Relaxed structures: Fddd TiGe2(001) on P63/mmc Ru(0001)

4 cells of TiGe2(001) on 13 of Ru(0001), with [100] along [7-5-20]; the film is strained by −1.9% and −3.0% in the plane and +1.7% along its normal. The learned potential PET-MAD placed the film on the substrate, for up to three pairs of terminations. DFT then relaxed up to 6 Å on each side of the interface, with the rest of the substrate held and the rest of the film rigid, and the same atoms of each slab alone.

The interface (48 Ge, 78 Ru and 24 Ti atoms), relaxed in r2SCAN+rVV10:
150
Lattice="-2.6992 9.3502 0 -6.7479 -7.0126 0 0 0 38.4" pbc="T T F"
Ru -6.747 -5.455 7.256
Ru -5.397 -3.118 7.256
Ru -6.747 -0.78 7.256
Ru -4.048 -0.78 7.256
Ru -1.349 -0.78 7.256
Ru -8.097 1.557 7.256
Ru -5.397 1.557 7.256
Ru -2.698 1.557 7.256
Ru -6.747 3.895 7.256
Ru -4.048 3.895 7.256
Ru -1.349 3.895 7.256
Ru -5.397 6.232 7.256
Ru -2.698 6.232 7.256
Ru -6.748 -3.896 9.309
Ru -4.049 -3.896 9.309
Ru -8.097 -1.558 9.309
Ru -5.398 -1.558 9.309
Ru -2.699 -1.558 9.309
Ru -6.748 0.78 9.309
Ru -4.049 0.78 9.309
Ru -1.349 0.78 9.309
Ru -8.097 3.117 9.309
Ru -5.398 3.117 9.309
Ru -2.699 3.117 9.309
Ru -4.049 5.455 9.309
Ru -2.699 7.792 9.309
Ru -6.749 -5.455 11.46
Ru -5.399 -3.118 11.46
Ru -6.749 -0.78 11.46
Ru -4.049 -0.78 11.46
Ru -1.35 -0.78 11.46
Ru -8.098 1.557 11.46
Ru -5.399 1.557 11.46
Ru -2.7 1.557 11.46
Ru -6.749 3.895 11.46
Ru -4.049 3.895 11.46
Ru -1.35 3.895 11.46
Ru -5.399 6.232 11.46
Ru -2.7 6.232 11.46
Ru -6.747 -3.892 13.622
Ru -4.052 -3.875 13.604
Ru -8.101 -1.556 13.604
Ru -5.402 -1.559 13.612
Ru -2.692 -1.544 13.593
Ru -6.751 0.785 13.605
Ru -4.058 0.786 13.604
Ru -1.347 0.786 13.602
Ru -8.1 3.135 13.604
Ru -5.404 3.128 13.588
Ru -2.7 3.123 13.605
Ru -4.04 5.464 13.597
Ru -2.697 7.798 13.606
Ru -6.738 -0.789 15.725
Ru -4.052 -0.797 15.702
Ru -1.319 -0.774 15.725
Ru -2.703 1.538 15.674
Ru -8.106 1.569 15.693
Ru -5.42 1.559 15.724
Ru -6.755 3.923 15.7
Ru -4.053 3.881 15.722
Ru -1.348 3.861 15.732
Ru -5.38 6.239 15.693
Ru -2.688 6.238 15.719
Ru -6.768 -5.442 15.752
Ru -5.421 -3.123 15.75
Ru -4.014 -3.846 17.805
Ru -8.115 -1.578 17.769
Ru -2.677 -1.565 17.758
Ru -4.109 0.74 17.763
Ru -6.747 0.778 17.824
Ru -5.413 3.126 17.782
Ru -2.742 3.056 17.789
Ru -8.077 3.164 17.779
Ru -4.005 5.435 17.787
Ru -5.377 -1.527 17.886
Ru -1.389 0.738 17.886
Ru -2.667 7.79 17.869
Ru -6.765 -3.906 18.038
Ge -3.777 -2.005 19.925
Ge -3.001 1.133 19.924
Ge -7.76 1.982 19.927
Ge -7.032 -5.435 19.977
Ge -6.494 -2.427 19.998
Ge -8.534 -0.557 19.975
Ti -1.141 -1.041 20.097
Ti -5.664 0.164 20.104
Ti -2.341 3.816 20.09
Ti -7.156 4.661 20.081
Ge -4.995 2.886 20.162
Ge -4.496 5.575 20.166
Ti -6.098 -6.297 22.25
Ge -5.451 -3.534 22.248
Ti -2.749 -2.772 22.312
Ti -7.458 -1.588 22.263
Ge -4.708 -0.823 22.287
Ge -2.091 -0.04 22.283
Ge -6.792 1.105 22.299
Ti -4.054 1.902 22.315
Ge -1.352 2.665 22.256
Ge -6.109 3.821 22.327
Ge -3.409 4.648 22.336
Ge -2.724 7.375 22.309
Ge -5.748 -4.914 24.492
Ge -7.812 -2.969 24.496
Ti -5.088 -2.195 24.485
Ge -2.365 -1.404 24.518
Ge -7.1 -0.255 24.512
Ge -4.446 0.533 24.517
Ti -1.723 1.324 24.488
Ge -9.158 1.725 24.513
Ti -6.447 2.476 24.511
Ge -3.73 3.258 24.523
Ge -5.788 5.219 24.517
Ti -3.066 6.004 24.515
Ti -6.783 -3.943 26.712
Ge -4.07 -3.144 26.712
Ge -6.117 -1.234 26.71
Ti -3.409 -0.437 26.712
Ge -0.696 0.362 26.712
Ti -8.132 0.732 26.712
Ge -5.419 1.531 26.712
Ge -2.743 2.273 26.71
Ge -7.467 3.442 26.71
Ti -4.758 4.238 26.712
Ge -2.045 5.037 26.712
Ge -4.093 6.948 26.71
Ge -7.146 -5.275 28.942
Ti -4.421 -4.528 28.859
Ge -6.42 -2.612 28.939
Ge -3.772 -1.768 28.942
Ti -1.047 -1.022 28.859
Ge -8.495 -0.599 28.942
Ti -5.771 0.147 28.859
Ge -3.046 0.894 28.939
Ge -7.77 2.063 28.939
Ge -5.122 2.907 28.942
Ti -2.397 3.653 28.859
Ge -4.396 5.569 28.939
Ti -6.108 -6.287 31.044
Ti -2.734 -2.78 31.044
Ti -7.457 -1.612 31.044
Ti -4.083 1.895 31.044
Ge -5.42 -3.642 31.196
Ge -4.79 -0.741 31.199
Ge -2.046 -0.136 31.196
Ge -6.769 1.033 31.196
Ge -1.416 2.765 31.199
Ge -6.14 3.934 31.199
Ge -3.395 4.539 31.196
Ge -2.766 7.44 31.199

The strained slab of Fddd TiGe2(001) alone (48 Ge and 24 Ti atoms), relaxed in r2SCAN+rVV10:
72
Lattice="-2.6992 9.3502 0 -6.7479 -7.0126 0 0 0 25.6" pbc="T T F"
Ge -6.893 -5.675 7.096
Ge -6.648 -2.234 7.118
Ge -3.519 -2.168 7.097
Ge -3.275 1.271 7.118
Ge -8.56 -0.544 7.292
Ge -7.683 2.002 7.28
Ge -5.186 2.963 7.292
Ge -4.309 5.508 7.281
Ti -4.484 -4.567 7.463
Ti -1.11 -1.061 7.462
Ti -5.705 0.183 7.468
Ti -2.33 3.688 7.469
Ge -5.475 -3.508 9.546
Ge -2.101 -0.001 9.545
Ti -6.081 -6.303 9.621
Ti -2.708 -2.796 9.621
Ti -7.488 -1.586 9.631
Ge -4.723 -0.876 9.555
Ge -6.801 1.132 9.612
Ti -4.114 1.92 9.631
Ge -1.35 2.63 9.556
Ge -6.092 3.838 9.611
Ge -3.427 4.638 9.612
Ge -2.718 7.344 9.611
Ge -5.75 -4.899 11.805
Ge -7.821 -2.992 11.807
Ti -5.1 -2.192 11.803
Ge -2.376 -1.392 11.805
Ge -7.107 -0.253 11.833
Ge -4.447 0.514 11.806
Ti -1.726 1.314 11.803
Ge -9.165 1.717 11.829
Ti -6.447 2.484 11.831
Ge -3.733 3.253 11.833
Ge -5.791 5.223 11.829
Ti -3.073 5.991 11.831
Ti -6.788 -3.945 14.026
Ge -4.075 -3.146 14.025
Ge -6.122 -1.235 14.024
Ti -3.414 -0.439 14.026
Ge -0.701 0.361 14.025
Ti -8.137 0.73 14.026
Ge -5.424 1.53 14.025
Ge -2.748 2.271 14.024
Ge -7.472 3.44 14.024
Ti -4.763 4.236 14.026
Ge -2.05 5.036 14.025
Ge -4.098 6.946 14.024
Ti -4.426 -4.53 16.172
Ti -1.052 -1.024 16.172
Ti -5.776 0.145 16.172
Ti -2.402 3.652 16.172
Ge -7.151 -5.276 16.256
Ge -6.425 -2.614 16.252
Ge -3.777 -1.77 16.256
Ge -8.5 -0.601 16.256
Ge -3.051 0.892 16.252
Ge -7.775 2.061 16.252
Ge -5.127 2.905 16.256
Ge -4.401 5.568 16.252
Ti -6.113 -6.288 18.358
Ti -2.739 -2.782 18.358
Ti -7.462 -1.613 18.358
Ti -4.088 1.893 18.358
Ge -5.425 -3.644 18.51
Ge -4.795 -0.743 18.512
Ge -2.051 -0.137 18.51
Ge -6.774 1.031 18.51
Ge -1.421 2.764 18.512
Ge -6.145 3.932 18.512
Ge -3.4 4.538 18.51
Ge -2.771 7.439 18.512
